Relaxed structures: amorphous Be0.9In0.1O1.05 on 4H-SiC

The learned potential PET-MAD made the insulator by melting and quenching. DFT then relaxed each cell, the stacks only partly.

A periodic stack with two interfaces, and hydrogen caps where the channel is cut (Be59C120H24In6O80Si120), relaxed in r2SCAN:
409
Lattice="9.2284 5.328 0 -9.2284 5.328 0 0 0 43.8262" pbc="T T T"
Si 3.064 5.302 0.05
Si -1.527 7.913 0.041
Si 1.487 2.672 0.068
Si 0.033 5.314 0.062
Si 9.223 5.325 0.106
C -4.626 4.451 0.53
C 3.043 1.778 0.631
C -7.686 4.44 0.646
C -1.528 4.422 0.634
C -3.109 7.091 0.586
C 0.031 7.1 0.64
C 3.067 7.107 0.555
C 6.138 7.075 0.555
C -1.548 9.729 0.599
C -0.016 1.761 0.676
C 1.536 4.429 0.691
C 4.596 4.416 0.652
Si -0.002 1.775 2.541
Si 3.072 1.775 2.521
Si -7.684 4.437 2.527
Si -4.616 4.442 2.472
Si -1.537 4.434 2.513
Si 1.537 4.438 2.549
Si 4.612 4.435 2.525
Si -3.086 7.101 2.5
Si 0.012 7.104 2.523
Si 3.074 7.107 2.482
Si 6.147 7.099 2.477
Si -1.543 9.76 2.516
C -1.538 0.888 3.142
C 1.538 0.888 3.142
C -6.152 3.552 3.142
C -3.076 3.552 3.142
C 0 3.552 3.142
C 3.076 3.552 3.142
C 6.152 3.552 3.142
C -4.614 6.216 3.142
C -1.538 6.216 3.142
C 1.538 6.216 3.142
C 4.614 6.216 3.142
C 0 8.88 3.142
Si -1.538 0.888 5.036
Si 1.538 0.888 5.036
Si -6.152 3.552 5.036
Si -3.076 3.552 5.036
Si 0 3.552 5.036
Si 3.076 3.552 5.036
Si 6.152 3.552 5.036
Si -4.614 6.216 5.036
Si -1.538 6.216 5.036
Si 1.538 6.216 5.036
Si 4.614 6.216 5.036
Si 0 8.88 5.036
C -3.076 1.776 5.666
C 0 1.776 5.666
C 3.076 1.776 5.666
C -7.69 4.44 5.666
C -4.614 4.44 5.666
C -1.538 4.44 5.666
C 1.538 4.44 5.666
C 4.614 4.44 5.666
C 7.69 4.44 5.666
C -3.076 7.104 5.666
C 0 7.104 5.666
C 3.076 7.104 5.666
Si -3.076 1.776 7.554
Si 0 1.776 7.554
Si 3.076 1.776 7.554
Si -7.69 4.44 7.554
Si -4.614 4.44 7.554
Si -1.538 4.44 7.554
Si 1.538 4.44 7.554
Si 4.614 4.44 7.554
Si 7.69 4.44 7.554
Si -3.076 7.104 7.554
Si 0 7.104 7.554
Si 3.076 7.104 7.554
C 0 0 8.178
C -4.614 2.664 8.178
C -1.538 2.664 8.178
C 1.538 2.664 8.178
C 4.614 2.664 8.178
C -6.152 5.328 8.178
C -3.076 5.328 8.178
C 0 5.328 8.178
C 3.076 5.328 8.178
C 6.152 5.328 8.178
C -1.538 7.992 8.178
C 1.538 7.992 8.178
Si 0 0 10.071
Si -4.614 2.664 10.071
Si -1.538 2.664 10.071
Si 1.538 2.664 10.071
Si 4.614 2.664 10.071
Si -6.152 5.328 10.071
Si -3.076 5.328 10.071
Si 0 5.328 10.071
Si 3.076 5.328 10.071
Si 6.152 5.328 10.071
Si -1.538 7.992 10.071
Si 1.538 7.992 10.071
C -3.076 1.776 10.702
C 0 1.776 10.702
C 3.076 1.776 10.702
C -7.69 4.44 10.702
C -4.614 4.44 10.702
C -1.538 4.44 10.702
C 1.538 4.44 10.702
C 4.614 4.44 10.702
C 7.69 4.44 10.702
C -3.076 7.104 10.702
C 0 7.104 10.702
C 3.076 7.104 10.702
H -3.076 1.776 11.772
H 0 1.776 11.772
H 3.076 1.776 11.772
H -7.69 4.44 11.772
H -4.614 4.44 11.772
H -1.538 4.44 11.772
H 1.538 4.44 11.772
H 4.614 4.44 11.772
H 7.69 4.44 11.772
H -3.076 7.104 11.772
H 0 7.104 11.772
H 3.076 7.104 11.772
H -3.076 1.776 15.632
H 0 1.776 15.632
H 3.076 1.776 15.632
H -7.69 4.44 15.632
H -4.614 4.44 15.632
H -1.538 4.44 15.632
H 1.538 4.44 15.632
H 4.614 4.44 15.632
H 7.69 4.44 15.632
H -3.076 7.104 15.632
H 0 7.104 15.632
H 3.076 7.104 15.632
C -3.076 1.776 16.702
C 0 1.776 16.702
C 3.076 1.776 16.702
C -7.69 4.44 16.702
C -4.614 4.44 16.702
C -1.538 4.44 16.702
C 1.538 4.44 16.702
C 4.614 4.44 16.702
C 7.69 4.44 16.702
C -3.076 7.104 16.702
C 0 7.104 16.702
C 3.076 7.104 16.702
Si 0 0 17.333
Si -4.614 2.664 17.333
Si -1.538 2.664 17.333
Si 1.538 2.664 17.333
Si 4.614 2.664 17.333
Si -6.152 5.328 17.333
Si -3.076 5.328 17.333
Si 0 5.328 17.333
Si 3.076 5.328 17.333
Si 6.152 5.328 17.333
Si -1.538 7.992 17.333
Si 1.538 7.992 17.333
C 0 0 19.227
C -4.614 2.664 19.227
C -1.538 2.664 19.227
C 1.538 2.664 19.227
C 4.614 2.664 19.227
C -6.152 5.328 19.227
C -3.076 5.328 19.227
C 0 5.328 19.227
C 3.076 5.328 19.227
C 6.152 5.328 19.227
C -1.538 7.992 19.227
C 1.538 7.992 19.227
Si -3.076 1.776 19.85
Si 0 1.776 19.85
Si 3.076 1.776 19.85
Si -7.69 4.44 19.85
Si -4.614 4.44 19.85
Si -1.538 4.44 19.85
Si 1.538 4.44 19.85
Si 4.614 4.44 19.85
Si 7.69 4.44 19.85
Si -3.076 7.104 19.85
Si 0 7.104 19.85
Si 3.076 7.104 19.85
C -3.076 1.776 21.738
C 0 1.776 21.738
C 3.076 1.776 21.738
C -7.69 4.44 21.738
C -4.614 4.44 21.738
C -1.538 4.44 21.738
C 1.538 4.44 21.738
C 4.614 4.44 21.738
C 7.69 4.44 21.738
C -3.076 7.104 21.738
C 0 7.104 21.738
C 3.076 7.104 21.738
Si -1.538 0.888 22.369
Si 1.538 0.888 22.369
Si -6.152 3.552 22.369
Si -3.076 3.552 22.369
Si 0 3.552 22.369
Si 3.076 3.552 22.369
Si 6.152 3.552 22.369
Si -4.614 6.216 22.369
Si -1.538 6.216 22.369
Si 1.538 6.216 22.369
Si 4.614 6.216 22.369
Si 0 8.88 22.369
C -1.538 0.888 24.262
C 1.538 0.888 24.262
C -6.152 3.552 24.262
C -3.076 3.552 24.262
C 0 3.552 24.262
C 3.076 3.552 24.262
C 6.152 3.552 24.262
C -4.614 6.216 24.262
C -1.538 6.216 24.262
C 1.538 6.216 24.262
C 4.614 6.216 24.262
C 0 8.88 24.262
Si -0.005 1.784 24.893
Si 3.073 1.781 24.912
Si -7.692 4.446 24.887
Si -4.615 4.443 24.869
Si -1.533 4.445 24.896
Si 1.535 4.439 24.897
Si 4.614 4.431 24.902
Si -3.067 7.108 24.893
Si 0.013 7.097 24.905
Si 3.08 7.108 24.893
Si 6.146 7.099 24.885
Si -1.533 9.761 24.915
C -4.61 4.461 26.728
C -0.023 1.813 26.784
C 3.066 1.798 26.825
C 1.539 4.446 26.779
C 4.617 4.419 26.789
C -7.695 4.473 26.765
C -1.529 4.461 26.788
C -3.037 7.119 26.774
C 0.056 7.09 26.809
C 3.095 7.124 26.778
C 6.141 7.089 26.772
C -1.517 9.754 26.852
Si 0.017 0.056 27.406
Si -4.598 2.693 27.367
Si -1.586 2.689 27.397
Si 1.514 2.702 27.421
Si -6.144 5.344 27.381
Si 3.083 5.333 27.393
Si 6.135 5.307 27.394
Si -3.078 5.353 27.35
Si -1.471 7.938 27.438
Si 1.579 8.034 27.413
Si 0.028 5.317 27.464
Si -4.583 7.972 27.466
O -1.893 2.826 29
O -4.571 2.926 29.038
O -6.098 5.196 29.022
O -3.191 5.325 29.008
O 3.046 5.334 28.968
O 6.143 5.258 29.046
O 1.804 8.249 29.029
O 0.048 0.241 29.067
O 1.304 2.712 29.084
O 0.052 5.274 29.135
O -4.464 7.752 29.058
O -1.232 7.804 29.09
Be -5.99 3.574 29.489
Be -3.179 3.818 29.63
Be 1.003 1.327 29.829
Be -4.096 6.449 29.764
Be 0.754 3.941 30.115
Be -0.477 6.532 30.086
In -1.479 9.657 30.182
Be 5.665 6.089 30.285
Be 3.077 5.306 30.43
Be -1.684 2.523 30.541
Be 1.365 8.567 30.629
Be -6.166 5.527 30.674
O -6.373 3.766 31.013
O 7.074 6.349 31.041
O -0.286 3.113 31.123
O -2.767 3.677 31.128
O 4.391 5.846 31.091
O -4.699 5.971 31.094
O -7.476 6.309 31.124
O 0.648 7.283 31.11
O 1.772 4.755 31.186
O -0.952 5.712 31.529
O 0.273 9.618 31.538
O -1.964 8.215 31.686
Be -1.426 4.234 31.781
Be 0.729 5.892 31.862
Be -0.448 8.352 32.125
Be -8.387 5.623 32.237
Be -4.114 5.255 32.3
Be 3.253 8.774 32.434
Be 4.718 5.394 32.497
Be -1.768 6.783 32.457
Be 7.294 6.276 32.592
Be -0.078 2.745 32.737
Be 2.167 4.458 32.779
O -0.429 1.144 33.049
O -5.045 4.4 33.176
O 3.699 4.504 33.199
O -1.196 3.758 33.337
O -2.926 5.846 33.3
O 5.968 5.914 33.285
O 1.511 3.038 33.397
O 1.392 5.788 33.395
Be 2.549 1.764 33.54
O -0.539 7.606 33.519
O 2.263 8.319 33.543
O -7.405 5.718 33.755
Be 0.991 7.29 33.765
O -5.189 7.301 34.048
Be -2.363 4.4 34.057
Be -6.308 4.596 34.113
Be 4.136 3.509 34.262
Be -3.727 6.758 34.33
Be 0.291 0.76 34.569
Be 0.998 3.31 34.904
Be 1.847 5.833 35.047
Be 2.613 7.962 35.071
In 5.247 6.011 35.181
O -2.944 3.828 35.395
O 1.103 7.277 35.437
O 4.811 4.045 35.505
O 3.34 6.646 35.508
O -0.256 10.246 35.466
O 0.351 2.092 35.556
O -2.857 7.191 35.573
In -0.791 8.194 35.595
O -5.963 4.047 35.655
O 1.555 4.48 35.717
Be -2.018 2.907 36.282
Be -4.313 4.054 36.282
O 6.815 6.653 36.348
Be -3.445 8.581 36.347
Be -7.045 4.568 36.709
Be 8.015 5.433 36.664
O -2.094 9.372 36.898
Be 0.944 1.717 37.005
O -7.016 6.033 37.019
Be -2.905 6.551 37.13
Be 1.945 4.27 37.181
O -3.901 5.273 37.417
O -4.361 2.82 37.468
O 1.618 8.836 37.671
Be -3.086 1.898 37.77
O -1.482 7.041 37.844
In 2.997 7.28 37.822
O -3.841 7.857 37.754
O -0.322 0.885 37.888
O 1.579 2.948 37.874
O -1.968 3.179 37.883
O 2.793 5.281 37.995
In -5.509 6.76 38.165
Be -2.315 8.436 38.205
Be -3.445 3.996 38.371
Be -1.283 1.958 38.798
Be 0.932 8.808 39.023
O 6.479 6.481 39.074
Be -0.768 6.628 39.169
Be 0.403 0.674 39.259
Be 1.524 2.894 39.461
Be 3.034 4.836 39.456
Be 5.862 5.137 39.498
O -2.324 9.265 39.519
O 0.503 7.464 39.711
O 2.756 1.809 39.944
O -3.79 4.051 39.91
O 0.023 2.061 39.951
O 4.451 4.774 40.037
O 3.111 7.75 39.96
O 0.832 10.038 40
O 1.756 4.297 40.139
O -1.547 5.746 40.151
Be -4.793 3.022 40.633
Be -2.77 4.913 40.669
Be 1.766 7.575 40.702
In -1.364 9.492 41.221
Be -6.081 7.039 41.431
Be -0.066 2.375 41.477
Be 4.447 4.402 41.551
Be 1.577 4.471 41.638
Be -7.79 4.701 41.552
Be -1.217 6.092 41.63
O -4.6 2.712 42.107
O 4.267 2.699 42.138
O -6.475 5.572 42.138
O 1.547 8.35 42.102
O -1.365 2.582 42.194
O 1.336 2.806 42.225
O 5.999 4.904 42.186
O 3.022 5.057 42.249
O -2.729 5.362 42.18
O 0.178 5.359 42.233
O -1.391 7.684 42.22
O 0.057 10.617 42.263
Si 4.615 7.989 43.694
Si -1.537 2.64 43.795
Si 4.554 2.654 43.795
Si -3.043 5.303 43.786
Si 6.114 5.269 43.809
Si -6.193 5.358 43.8
Si 1.544 8.029 43.765

A periodic stack with two interfaces, and hydrogen caps where the channel is cut (Be59C120H24In6O80Si120), relaxed in r2SCAN:
409
Lattice="9.2284 5.328 0 -9.2284 5.328 0 0 0 43.514" pbc="T T T"
Si 1.481 2.629 -0.003
Si 4.609 2.722 0.033
Si 9.189 5.324 0.047
Si -1.546 2.651 0.065
Si -1.54 8.046 0.103
C 1.531 4.461 0.483
C 3.059 1.807 0.619
C -7.69 4.455 0.573
C -4.598 4.494 0.581
C -1.554 4.459 0.585
C 4.59 4.486 0.62
C 3.1 7.145 0.605
C -3.089 1.801 0.668
C -0.021 1.774 0.688
C 7.644 4.487 0.651
C 0.002 7.132 0.655
C -3.083 7.163 0.694
Si -0.003 1.772 2.544
Si 3.071 1.78 2.511
Si -7.689 4.439 2.495
Si -4.61 4.449 2.501
Si -1.544 4.444 2.502
Si 1.54 4.445 2.468
Si 4.611 4.451 2.51
Si 7.676 4.45 2.532
Si -3.078 7.112 2.543
Si 0.004 7.106 2.52
Si 3.084 7.109 2.495
Si 6.147 7.103 2.532
C -1.538 0.888 3.142
C 1.538 0.888 3.142
C -6.152 3.552 3.142
C -3.076 3.552 3.142
C 0 3.552 3.142
C 3.076 3.552 3.142
C 6.152 3.552 3.142
C -4.614 6.216 3.142
C -1.538 6.216 3.142
C 1.538 6.216 3.142
C 4.614 6.216 3.142
C 0 8.88 3.142
Si -1.538 0.888 5.036
Si 1.538 0.888 5.036
Si -6.152 3.552 5.036
Si -3.076 3.552 5.036
Si 0 3.552 5.036
Si 3.076 3.552 5.036
Si 6.152 3.552 5.036
Si -4.614 6.216 5.036
Si -1.538 6.216 5.036
Si 1.538 6.216 5.036
Si 4.614 6.216 5.036
Si 0 8.88 5.036
C -3.076 1.776 5.666
C 0 1.776 5.666
C 3.076 1.776 5.666
C -7.69 4.44 5.666
C -4.614 4.44 5.666
C -1.538 4.44 5.666
C 1.538 4.44 5.666
C 4.614 4.44 5.666
C 7.69 4.44 5.666
C -3.076 7.104 5.666
C 0 7.104 5.666
C 3.076 7.104 5.666
Si -3.076 1.776 7.554
Si 0 1.776 7.554
Si 3.076 1.776 7.554
Si -7.69 4.44 7.554
Si -4.614 4.44 7.554
Si -1.538 4.44 7.554
Si 1.538 4.44 7.554
Si 4.614 4.44 7.554
Si 7.69 4.44 7.554
Si -3.076 7.104 7.554
Si 0 7.104 7.554
Si 3.076 7.104 7.554
C 0 0 8.178
C -4.614 2.664 8.178
C -1.538 2.664 8.178
C 1.538 2.664 8.178
C 4.614 2.664 8.178
C -6.152 5.328 8.178
C -3.076 5.328 8.178
C 0 5.328 8.178
C 3.076 5.328 8.178
C 6.152 5.328 8.178
C -1.538 7.992 8.178
C 1.538 7.992 8.178
Si 0 0 10.071
Si -4.614 2.664 10.071
Si -1.538 2.664 10.071
Si 1.538 2.664 10.071
Si 4.614 2.664 10.071
Si -6.152 5.328 10.071
Si -3.076 5.328 10.071
Si 0 5.328 10.071
Si 3.076 5.328 10.071
Si 6.152 5.328 10.071
Si -1.538 7.992 10.071
Si 1.538 7.992 10.071
C -3.076 1.776 10.702
C 0 1.776 10.702
C 3.076 1.776 10.702
C -7.69 4.44 10.702
C -4.614 4.44 10.702
C -1.538 4.44 10.702
C 1.538 4.44 10.702
C 4.614 4.44 10.702
C 7.69 4.44 10.702
C -3.076 7.104 10.702
C 0 7.104 10.702
C 3.076 7.104 10.702
H -3.076 1.776 11.772
H 0 1.776 11.772
H 3.076 1.776 11.772
H -7.69 4.44 11.772
H -4.614 4.44 11.772
H -1.538 4.44 11.772
H 1.538 4.44 11.772
H 4.614 4.44 11.772
H 7.69 4.44 11.772
H -3.076 7.104 11.772
H 0 7.104 11.772
H 3.076 7.104 11.772
H -3.076 1.776 15.632
H 0 1.776 15.632
H 3.076 1.776 15.632
H -7.69 4.44 15.632
H -4.614 4.44 15.632
H -1.538 4.44 15.632
H 1.538 4.44 15.632
H 4.614 4.44 15.632
H 7.69 4.44 15.632
H -3.076 7.104 15.632
H 0 7.104 15.632
H 3.076 7.104 15.632
C -3.076 1.776 16.702
C 0 1.776 16.702
C 3.076 1.776 16.702
C -7.69 4.44 16.702
C -4.614 4.44 16.702
C -1.538 4.44 16.702
C 1.538 4.44 16.702
C 4.614 4.44 16.702
C 7.69 4.44 16.702
C -3.076 7.104 16.702
C 0 7.104 16.702
C 3.076 7.104 16.702
Si 0 0 17.333
Si -4.614 2.664 17.333
Si -1.538 2.664 17.333
Si 1.538 2.664 17.333
Si 4.614 2.664 17.333
Si -6.152 5.328 17.333
Si -3.076 5.328 17.333
Si 0 5.328 17.333
Si 3.076 5.328 17.333
Si 6.152 5.328 17.333
Si -1.538 7.992 17.333
Si 1.538 7.992 17.333
C 0 0 19.227
C -4.614 2.664 19.227
C -1.538 2.664 19.227
C 1.538 2.664 19.227
C 4.614 2.664 19.227
C -6.152 5.328 19.227
C -3.076 5.328 19.227
C 0 5.328 19.227
C 3.076 5.328 19.227
C 6.152 5.328 19.227
C -1.538 7.992 19.227
C 1.538 7.992 19.227
Si -3.076 1.776 19.85
Si 0 1.776 19.85
Si 3.076 1.776 19.85
Si -7.69 4.44 19.85
Si -4.614 4.44 19.85
Si -1.538 4.44 19.85
Si 1.538 4.44 19.85
Si 4.614 4.44 19.85
Si 7.69 4.44 19.85
Si -3.076 7.104 19.85
Si 0 7.104 19.85
Si 3.076 7.104 19.85
C -3.076 1.776 21.738
C 0 1.776 21.738
C 3.076 1.776 21.738
C -7.69 4.44 21.738
C -4.614 4.44 21.738
C -1.538 4.44 21.738
C 1.538 4.44 21.738
C 4.614 4.44 21.738
C 7.69 4.44 21.738
C -3.076 7.104 21.738
C 0 7.104 21.738
C 3.076 7.104 21.738
Si -1.538 0.888 22.369
Si 1.538 0.888 22.369
Si -6.152 3.552 22.369
Si -3.076 3.552 22.369
Si 0 3.552 22.369
Si 3.076 3.552 22.369
Si 6.152 3.552 22.369
Si -4.614 6.216 22.369
Si -1.538 6.216 22.369
Si 1.538 6.216 22.369
Si 4.614 6.216 22.369
Si 0 8.88 22.369
C -1.538 0.888 24.262
C 1.538 0.888 24.262
C -6.152 3.552 24.262
C -3.076 3.552 24.262
C 0 3.552 24.262
C 3.076 3.552 24.262
C 6.152 3.552 24.262
C -4.614 6.216 24.262
C -1.538 6.216 24.262
C 1.538 6.216 24.262
C 4.614 6.216 24.262
C 0 8.88 24.262
Si -0.007 1.759 24.905
Si 3.074 1.777 24.883
Si -4.613 4.443 24.858
Si -1.538 4.431 24.87
Si 1.545 4.429 24.926
Si 4.615 4.433 24.912
Si -3.072 7.103 24.875
Si 0.003 7.097 24.872
Si 3.082 7.098 24.904
Si 6.162 7.093 24.899
Si -1.548 9.76 24.907
Si 1.545 9.76 24.904
C -4.597 4.437 26.72
C -1.527 4.398 26.734
C -6.152 7.087 26.75
C -3.059 7.078 26.747
C 0.022 7.066 26.722
C -0.014 1.699 26.821
C 4.619 4.402 26.804
C 3.112 7.077 26.82
C 6.181 7.067 26.789
C -1.563 9.721 26.809
C 1.575 9.725 26.814
C 1.553 4.388 26.88
Si -4.56 2.674 27.339
Si -3.052 5.308 27.299
Si -1.519 2.639 27.418
Si 1.531 2.561 27.426
Si -6.103 5.325 27.375
Si -0.008 5.296 27.391
Si -4.599 7.946 27.414
Si -1.516 7.927 27.378
Si 1.549 7.92 27.403
Si -0.006 10.533 27.426
Si 3.117 5.296 27.474
Si 6.131 5.296 27.493
O -4.274 2.945 28.925
O -2.99 5.326 28.997
O -0.229 5.33 28.992
O -5.913 5.525 29.014
O -1.352 7.716 29.02
O -4.559 7.779 29.022
O 1.415 7.751 29.043
O -0.01 10.122 29.019
O 1.401 2.208 29.069
O -1.501 2.814 29.099
O 5.972 5.309 29.118
O 3.248 5.398 29.129
Be -2.866 3.697 29.564
Be -1.514 6.159 29.558
Be 0.041 8.397 29.644
Be -4.449 6.342 29.683
Be -6.923 6.436 29.783
Be 4.67 4.941 29.884
Be 0.022 2.518 30.045
Be 2.255 6.688 30.067
Be -4.764 2.862 30.359
Be -0.367 10.297 30.504
Be 0.068 5.118 30.69
O 3.286 7.492 30.91
O -0.345 1.13 30.998
O -3.372 3.331 31.05
O -1.327 5.838 31.047
O 0.408 3.593 31.086
O 1.373 5.899 31.056
O -0.05 8.924 31.139
O -4.398 6.207 31.198
O -6.987 6.271 31.281
O 4.495 4.59 31.376
In 2.451 4.229 31.572
In -2.307 1.71 31.774
Be 0.919 0.998 31.976
Be -5.654 5.711 32.03
Be 2.72 8.302 32.116
O -5.591 4.163 32.322
In -2.712 6.473 32.371
Be -4.126 3.719 32.549
O 6.916 5.156 32.538
Be 0.128 8.098 32.467
Be 5.42 4.463 32.767
O 1.557 7.948 33.081
O -3.884 2.329 33.323
O 2.471 3.181 33.33
O -3.657 8.163 33.292
O -1.047 7.618 33.412
O 0.817 0.743 33.498
O -1.349 2.611 33.479
O -3.289 4.706 33.561
O -5.594 6.19 33.745
Be 3.97 2.491 33.845
O 4.781 5.226 34.099
In 0.564 2.929 34.164
Be -2.712 3.151 34.19
Be 4.451 6.707 34.19
In 7.933 5.638 34.297
Be -7.049 5.879 34.303
Be -4.537 5.156 34.431
Be 1.837 7.21 34.416
Be -2.403 8.117 34.434
Be -0.73 6.835 34.761
O 3.244 7.177 35.086
O 0.693 6.447 35.163
O 4.204 2.97 35.3
O -2.103 9.398 35.328
Be 4.743 4.41 35.401
O -2.136 6.801 35.394
O -2.772 2.737 35.701
O -4.842 4.448 35.733
O -0.511 1.447 35.842
O -7.218 5.869 35.834
O 1.135 3.876 35.923
Be -4.035 3.275 36.343
Be 1.09 5.456 36.333
Be 0.678 0.891 36.72
Be -1.752 2.05 36.697
In 2.864 2.536 36.672
Be -6.015 5 36.665
Be 3.171 7.308 36.661
Be 6.544 3.972 36.789
O 5.145 4.695 36.892
Be -2.481 6.805 36.907
Be 0.291 3.52 37.366
O 2.344 6.179 37.44
O 2.548 8.976 37.398
O 4.613 7.648 37.512
O 0.047 5.212 37.623
O 1.084 2.195 37.735
O -2.766 5.49 37.732
O -5.379 6.119 37.654
O -2.357 8.117 37.71
O -1.265 3.218 37.839
Be 1.057 9.085 37.837
Be -1.456 4.775 37.863
O -8.821 5.188 37.94
O 7.072 6.24 37.943
Be 4.527 4.299 38.241
O 0.288 7.855 38.165
Be 0.9 6.447 38.273
O 3.514 3.241 38.522
Be -4.105 5.56 38.527
Be 5.55 6.586 38.486
Be 3.596 8.531 38.507
Be 8.236 5.341 38.794
Be 0.953 1.167 38.913
Be -5.624 7.104 38.947
Be -1.174 7.991 38.857
Be -1.677 2.143 38.974
Be 2.966 6.105 38.975
O 4.544 5.431 39.334
O -4.833 4.262 39.423
O -0.43 1.431 39.743
O -6.91 6.311 39.746
O -1.26 9.429 39.684
O -3.11 2.203 39.797
O 1.516 5.957 39.794
O 3.327 7.519 39.767
O -4.44 6.545 39.851
O -1.134 6.619 39.87
Be -4.51 2.945 40.281
Be -5.563 5.375 40.251
Be 0.137 5.932 40.409
Be 4.598 5.271 40.948
Be 2.343 6.913 40.884
Be -0.988 9.386 41.141
Be 2.208 1.282 41.222
Be -3.942 6.914 41.204
Be -0.295 1.532 41.292
Be -2.936 1.858 41.339
Be -1.565 6.55 41.335
O -6.076 5.514 41.847
O 3.276 5.579 41.778
O 5.946 5.581 41.823
O 1.239 2.238 41.892
O -1.529 2.352 41.949
O -4.259 2.747 41.878
O 4.653 2.756 41.928
O 8.994 5.298 41.908
O -0.279 5.545 41.866
O -2.966 5.841 41.887
O 1.597 7.843 41.864
O -1.491 8.099 41.97
Si 3.101 5.396 43.425
Si -4.577 2.717 43.497
Si -6.138 5.361 43.507
Si -3.062 5.435 43.509
Si -0.034 5.382 43.475
Si 6.1 5.381 43.501
Si 1.548 7.985 43.462
